Relaxed structures: Pm-3n W(100) on Pm-3n Nb3Pt(110)

3 cells of W(100) on 2 of Nb3Pt(110), with [010] along [001]; the film is strained by +2.4% and −3.4% in the plane and +0.6% along its normal. The learned potential PET-MAD placed the film on the substrate, for up to three pairs of terminations. DFT then relaxed up to 6 Å on each side of the interface, with the rest of the substrate held and the rest of the film rigid, and the same atoms of each slab alone.

The interface (Nb48Pt16W60), relaxed in r2SCAN+rVV10:
124
Lattice="5.1591 0 0 0 14.5921 0 0 0 40.32" pbc="T T F"
Nb 2.607 1.014 7.262
Nb 0.029 2.618 7.269
Nb 2.607 8.31 7.262
Nb 0.029 9.914 7.269
Pt 0.007 0.015 8.122
Pt 2.588 3.623 8.115
Pt 0.007 7.311 8.122
Pt 2.588 10.919 8.115
Nb 5.158 4.519 8.865
Nb 2.575 6.427 8.863
Nb 5.158 11.815 8.865
Nb 2.575 13.723 8.863
Nb 1.295 1.821 9.889
Nb 3.875 1.83 9.888
Nb 1.295 9.117 9.889
Nb 3.875 9.126 9.888
Nb 2.575 4.619 10.698
Nb 5.155 6.319 10.71
Nb 2.575 11.915 10.698
Nb 5.155 13.615 10.71
Pt 0.003 3.664 11.654
Pt 2.58 7.28 11.651
Pt 0.003 10.96 11.654
Pt 2.58 14.576 11.651
Nb 0 0.912 12.547
Nb 2.58 2.736 12.547
Nb 0 8.208 12.547
Nb 2.58 10.032 12.547
Nb 1.29 5.472 13.459
Nb 3.869 5.472 13.459
Nb 1.29 12.768 13.459
Nb 3.869 12.768 13.459
Nb 2.58 0.912 14.371
Nb 0 2.736 14.371
Nb 2.58 8.208 14.371
Nb 0 10.032 14.371
Pt 0 0 15.283
Pt 2.58 3.648 15.283
Pt 0 7.296 15.283
Pt 2.58 10.944 15.283
Nb 2.601 6.279 16.121
Nb 5.133 11.918 16.165
Nb 2.556 13.722 16.197
Nb 0.003 4.541 16.304
Nb 1.319 9.098 16.966
Nb 3.911 9.146 16.968
Nb 1.297 1.812 17.223
Nb 3.869 1.849 17.258
Nb 2.442 11.912 17.909
Nb 2.549 4.484 18.142
Nb 0.225 6.485 18.125
Nb 5.008 13.757 18.104
Pt 2.94 7.271 18.542
Pt 4.962 10.914 18.725
Pt 0.033 3.611 19.044
Pt 2.448 14.524 18.991
Nb 2.178 9.837 19.449
Nb 2.476 2.584 20.083
Nb 4.922 0.953 20.39
Nb 4.521 8.645 20.508
Nb 4.132 5.574 20.631
Nb 1.192 12.485 20.64
Nb 1.616 7.141 20.651
Nb 3.768 12.394 20.712
W 2.15 0.219 21.687
W 1.554 4.65 21.696
W 1.846 9.713 21.911
W 3.215 2.323 23.016
W 0.651 2.359 22.975
W 4.528 14.491 22.957
W 4.303 4.747 23.091
W 0.418 7.208 23.107
W 3.013 7.21 23.096
W 4.327 9.693 23.055
W 0.417 12.085 23.249
W 2.971 12.131 23.238
W 1.774 4.787 24.313
W 1.852 14.533 24.305
W 1.738 9.645 24.387
W 4.403 1.153 25.564
W 1.813 2.358 25.559
W 4.379 3.58 25.583
W 4.361 6.007 25.615
W 1.77 7.21 25.626
W 4.344 8.434 25.598
W 4.359 10.868 25.635
W 4.4 13.323 25.616
W 1.808 12.087 25.668
W 1.792 4.772 26.875
W 1.781 9.646 26.917
W 1.803 14.535 26.876
W 0.501 2.356 28.131
W 3.081 2.357 28.131
W 4.37 4.788 28.131
W 0.501 7.22 28.131
W 3.081 7.221 28.131
W 4.37 9.652 28.131
W 0.501 12.084 28.131
W 3.081 12.085 28.131
W 4.37 14.516 28.131
W 1.791 4.788 29.429
W 1.791 9.652 29.429
W 1.791 14.517 29.429
W 4.372 1.131 30.62
W 1.793 2.356 30.608
W 4.369 3.577 30.62
W 4.372 5.995 30.62
W 1.793 7.22 30.608
W 4.369 8.441 30.62
W 4.372 10.859 30.62
W 1.793 12.084 30.608
W 4.369 13.305 30.62
W 1.79 4.787 32.082
W 1.79 9.651 32.082
W 1.79 14.515 32.082
W 0.509 2.357 32.964
W 3.089 2.354 32.962
W 0.509 7.221 32.964
W 3.089 7.219 32.962
W 0.509 12.085 32.964
W 3.089 12.083 32.962
W 4.371 4.79 33.104
W 4.371 9.654 33.104
W 4.371 14.518 33.104

The strained slab of Pm-3n W(100) alone (W60), relaxed in r2SCAN+rVV10:
60
Lattice="5.1591 0 0 0 14.5921 0 0 0 25.6" pbc="T T F"
W 1.77 4.758 7.237
W 1.771 9.621 7.237
W 1.771 14.485 7.237
W 4.348 4.758 8.242
W 4.349 9.622 8.242
W 4.349 14.486 8.242
W 0.488 2.325 8.402
W 3.047 2.326 8.402
W 0.491 7.19 8.401
W 3.05 7.19 8.402
W 0.494 12.053 8.401
W 3.052 12.054 8.402
W 1.769 4.757 9.62
W 1.77 9.621 9.62
W 1.769 14.486 9.62
W 4.349 1.106 10.842
W 4.348 3.545 10.842
W 4.348 5.97 10.842
W 4.349 8.409 10.842
W 4.349 10.834 10.842
W 4.349 13.273 10.842
W 1.769 2.325 10.905
W 1.769 7.189 10.905
W 1.77 12.053 10.905
W 1.769 4.757 12.186
W 1.769 9.621 12.186
W 1.769 14.486 12.186
W 0.478 2.325 13.399
W 3.059 2.326 13.398
W 4.348 4.757 13.398
W 0.478 7.189 13.399
W 3.059 7.19 13.398
W 4.348 9.621 13.398
W 0.478 12.053 13.399
W 3.059 12.054 13.398
W 4.348 14.485 13.398
W 1.769 4.758 14.697
W 1.769 9.622 14.697
W 1.769 14.486 14.697
W 4.349 1.1 15.887
W 1.771 2.325 15.875
W 4.347 3.546 15.888
W 4.349 5.964 15.887
W 1.771 7.189 15.875
W 4.347 8.41 15.888
W 4.349 10.828 15.887
W 1.771 12.053 15.875
W 4.347 13.274 15.888
W 1.768 4.756 17.349
W 1.768 9.62 17.349
W 1.768 14.484 17.349
W 0.486 2.327 18.231
W 3.067 2.324 18.23
W 0.486 7.191 18.231
W 3.067 7.188 18.23
W 0.486 12.055 18.231
W 3.067 12.052 18.23
W 4.349 4.759 18.371
W 4.349 9.623 18.371
W 4.349 14.487 18.371

The interface (Nb48Pt16W60), relaxed in r2SCAN+rVV10:
124
Lattice="5.1591 0 0 0 14.5921 0 0 0 40.32" pbc="T T F"
Nb 2.607 1.014 6.989
Nb 0.029 2.618 6.996
Nb 2.607 8.31 6.989
Nb 0.029 9.914 6.996
Pt 0.007 0.015 7.849
Pt 2.588 3.623 7.842
Pt 0.007 7.311 7.849
Pt 2.588 10.919 7.842
Nb 5.158 4.519 8.592
Nb 2.575 6.427 8.59
Nb 5.158 11.815 8.592
Nb 2.575 13.723 8.59
Nb 1.295 1.821 9.616
Nb 3.875 1.83 9.616
Nb 1.295 9.117 9.616
Nb 3.875 9.126 9.616
Nb 2.575 4.619 10.425
Nb 5.155 6.319 10.437
Nb 2.575 11.915 10.425
Nb 5.155 13.615 10.437
Pt 0.003 3.664 11.381
Pt 2.58 7.28 11.378
Pt 0.003 10.96 11.381
Pt 2.58 14.576 11.378
Nb 0 0.912 12.274
Nb 2.58 2.736 12.274
Nb 0 8.208 12.274
Nb 2.58 10.032 12.274
Nb 1.29 5.472 13.186
Nb 3.869 5.472 13.186
Nb 1.29 12.768 13.186
Nb 3.869 12.768 13.186
Nb 2.58 0.912 14.098
Nb 0 2.736 14.098
Nb 2.58 8.208 14.098
Nb 0 10.032 14.098
Pt 0 0 15.01
Pt 2.58 3.648 15.01
Pt 0 7.296 15.01
Pt 2.58 10.944 15.01
Nb 2.574 13.608 15.828
Nb 5.15 4.652 15.878
Nb 2.577 6.454 16.005
Nb 5.152 11.829 15.959
Nb 3.879 1.79 16.75
Nb 1.305 1.845 16.756
Nb 1.252 9.128 16.995
Nb 3.822 9.101 17.007
Nb 2.565 4.465 17.684
Nb 2.553 11.79 17.727
Nb 0.019 13.765 17.701
Nb 5.13 6.627 17.889
Pt 5.093 3.638 18.345
Pt 2.575 14.5 18.328
Pt 5.086 10.976 18.787
Pt 2.497 7.502 18.965
Nb 0.703 1.442 19.698
Nb 3.274 2.13 19.821
Nb 2.513 10.226 19.818
Nb 1.239 5.172 20.047
Nb 3.802 5.289 20.031
Nb 5.078 8.279 20.34
Nb 1.154 13.033 20.282
Nb 3.813 13.171 20.308
W 5.02 10.689 21.751
W 4.874 0.841 22.077
W 2.454 6.996 22.084
W 2.273 2.154 22.32
W 5.036 5.887 22.264
W 2.425 9.398 22.284
W 2.444 4.572 22.436
W 2.434 11.827 22.37
W 2.345 14.328 22.391
W 4.938 3.336 23.186
W 4.981 12.986 23.221
W 5.005 8.318 23.27
W 1.085 0.903 24.704
W 3.693 0.903 24.671
W 2.383 3.343 24.736
W 1.106 5.808 24.712
W 3.703 5.806 24.711
W 2.416 8.22 24.661
W 1.098 10.655 24.655
W 3.714 10.654 24.655
W 2.397 13.068 24.75
W 4.971 3.361 25.835
W 4.99 8.226 25.864
W 4.978 13.09 25.872
W 4.982 0.932 27.194
W 2.399 2.147 27.195
W 2.405 4.58 27.192
W 4.982 5.796 27.194
W 2.399 7.011 27.195
W 2.405 9.444 27.192
W 4.982 10.66 27.194
W 2.399 11.875 27.195
W 2.405 14.308 27.192
W 4.984 3.362 28.441
W 4.984 8.226 28.441
W 4.984 13.09 28.441
W 1.107 0.932 29.727
W 3.703 0.931 29.726
W 2.402 3.365 29.717
W 1.107 5.796 29.727
W 3.703 5.795 29.726
W 2.402 8.229 29.717
W 1.107 10.66 29.727
W 3.703 10.659 29.726
W 2.402 13.093 29.717
W 4.979 3.363 30.982
W 4.979 8.227 30.982
W 4.979 13.091 30.982
W 2.397 2.139 32.178
W 2.409 4.588 32.178
W 2.397 7.003 32.178
W 2.409 9.452 32.178
W 2.397 11.867 32.178
W 2.409 14.316 32.178
W 4.982 0.933 32.397
W 4.982 5.797 32.397
W 4.982 10.661 32.397
W 4.974 3.363 33.375
W 4.974 8.227 33.375
W 4.974 13.091 33.375

The strained slab of Pm-3n W(100) alone (W60), relaxed in r2SCAN+rVV10:
60
Lattice="5.1591 0 0 0 14.5921 0 0 0 25.6" pbc="T T F"
W 4.961 0.933 7.215
W 4.961 5.797 7.215
W 4.961 10.661 7.215
W 2.381 2.137 7.344
W 2.383 4.594 7.344
W 2.381 7.001 7.344
W 2.383 9.458 7.344
W 2.381 11.865 7.344
W 2.383 14.322 7.344
W 4.961 3.365 8.213
W 4.961 8.229 8.213
W 4.961 13.093 8.213
W 1.077 0.933 9.695
W 3.687 0.933 9.694
W 2.381 3.365 9.72
W 1.077 5.797 9.695
W 3.687 5.797 9.694
W 2.381 8.229 9.72
W 1.077 10.661 9.695
W 3.687 10.661 9.694
W 2.381 13.092 9.72
W 4.961 3.365 10.878
W 4.961 8.229 10.878
W 4.961 13.093 10.878
W 4.961 0.933 12.201
W 2.378 2.148 12.202
W 2.384 4.581 12.199
W 4.961 5.797 12.201
W 2.378 7.013 12.202
W 2.384 9.445 12.199
W 4.961 10.661 12.201
W 2.378 11.877 12.202
W 2.384 14.309 12.199
W 4.963 3.363 13.448
W 4.963 8.227 13.448
W 4.963 13.091 13.448
W 1.085 0.933 14.734
W 3.682 0.932 14.733
W 2.381 3.366 14.725
W 1.085 5.797 14.734
W 3.682 5.796 14.733
W 2.381 8.23 14.725
W 1.085 10.661 14.734
W 3.682 10.66 14.733
W 2.381 13.094 14.725
W 4.958 3.364 15.989
W 4.958 8.228 15.989
W 4.958 13.092 15.989
W 2.376 2.14 17.185
W 2.388 4.589 17.185
W 2.376 7.004 17.185
W 2.388 9.453 17.185
W 2.376 11.868 17.185
W 2.388 14.317 17.185
W 4.961 0.934 17.404
W 4.961 5.798 17.404
W 4.961 10.662 17.404
W 4.952 3.364 18.382
W 4.952 8.228 18.382
W 4.952 13.092 18.382

The interface (Nb48Pt16W60), relaxed in r2SCAN+rVV10:
124
Lattice="5.1591 0 0 0 14.5921 0 0 0 40.32" pbc="T T F"
Nb 5.157 4.402 7.324
Nb 2.578 6.551 7.319
Nb 5.157 11.698 7.324
Nb 2.578 13.847 7.319
Nb 1.291 1.82 8.187
Nb 3.869 1.823 8.183
Nb 1.291 9.116 8.187
Nb 3.869 9.119 8.183
Nb 2.58 4.573 8.832
Nb 0 6.372 8.832
Nb 2.58 11.869 8.832
Nb 0 13.668 8.832
Pt 0 3.697 9.988
Pt 2.581 7.244 9.992
Pt 0 10.993 9.988
Pt 2.581 14.54 9.992
Nb 5.157 0.901 10.755
Nb 2.575 2.747 10.755
Nb 5.157 8.197 10.755
Nb 2.575 10.043 10.755
Nb 1.293 5.467 11.708
Nb 3.873 5.47 11.709
Nb 1.293 12.763 11.708
Nb 3.873 12.766 11.709
Nb 2.58 0.912 12.616
Nb 0 2.736 12.616
Nb 2.58 8.208 12.616
Nb 0 10.032 12.616
Pt 0 0 13.528
Pt 2.58 3.648 13.528
Pt 0 7.296 13.528
Pt 2.58 10.944 13.528
Nb 0 4.56 14.44
Nb 2.58 6.384 14.44
Nb 0 11.856 14.44
Nb 2.58 13.68 14.44
Nb 1.29 1.824 15.352
Nb 3.869 1.824 15.352
Nb 1.29 9.12 15.352
Nb 3.869 9.12 15.352
Nb 0.054 6.393 16.223
Nb 2.528 4.476 16.266
Nb 2.582 11.886 16.303
Nb 5.152 13.704 16.295
Pt 2.528 7.292 16.997
Pt 0.067 3.551 17.2
Pt 0.007 10.957 17.213
Pt 2.571 0.085 17.255
Nb 2.601 10.005 18.035
Nb 5.144 0.967 18.128
Nb 0.019 8.296 18.07
Nb 2.588 2.804 18.322
Nb 4.039 5.526 18.475
Nb 1.282 12.757 18.97
Nb 3.856 12.764 18.967
Nb 1.229 5.217 19.58
Nb 2.545 7.891 19.558
Nb 2.51 0.812 20.089
Nb 5.034 2.711 20.218
Nb 0.015 10.012 20.359
Pt 2.599 10.898 20.585
Pt 5.15 7.305 20.727
Pt 5.099 14.533 20.674
W 3.494 5.277 20.933
Pt 2.303 3.116 21.401
W 2.502 13.272 21.721
W 2.677 8.496 21.949
W 5.095 3.667 22.859
W 1.204 1.171 23.028
W 3.803 1.225 22.977
W 1.421 6.037 23.026
W 5.118 13.312 22.964
W 0.093 8.558 23.057
W 1.29 10.938 23.07
W 3.871 10.929 23.076
W 4 6.171 23.255
W 2.565 3.67 24.128
W 2.574 13.402 24.255
W 2.602 8.524 24.359
W 5.155 0.022 25.517
W 2.577 1.254 25.505
W 5.151 2.446 25.467
W 0.003 4.864 25.53
W 0.004 12.192 25.535
W 2.565 6.07 25.586
W 0.018 7.318 25.581
W 0.011 9.751 25.575
W 2.587 10.977 25.561
W 2.585 3.653 26.783
W 2.582 13.402 26.809
W 2.594 8.535 26.866
W 1.298 1.236 28.063
W 3.878 1.237 28.062
W 0.008 3.668 28.062
W 1.298 6.1 28.063
W 3.878 6.101 28.062
W 0.008 8.533 28.062
W 1.298 10.964 28.063
W 3.878 10.965 28.062
W 0.008 13.396 28.062
W 2.588 3.669 29.361
W 2.588 8.533 29.361
W 2.588 13.397 29.361
W 2.59 1.236 30.539
W 2.59 6.101 30.539
W 2.59 10.965 30.539
W 0.009 0.011 30.551
W 0.007 2.458 30.552
W 0.009 4.875 30.551
W 0.007 7.321 30.552
W 0.009 9.739 30.551
W 0.007 12.186 30.552
W 2.587 3.667 32.013
W 2.587 8.531 32.013
W 2.587 13.395 32.013
W 1.305 1.238 32.896
W 3.886 1.235 32.894
W 1.305 6.102 32.896
W 3.886 6.099 32.894
W 1.305 10.966 32.896
W 3.886 10.963 32.894
W 0.009 3.67 33.035
W 0.009 8.534 33.035
W 0.009 13.398 33.035
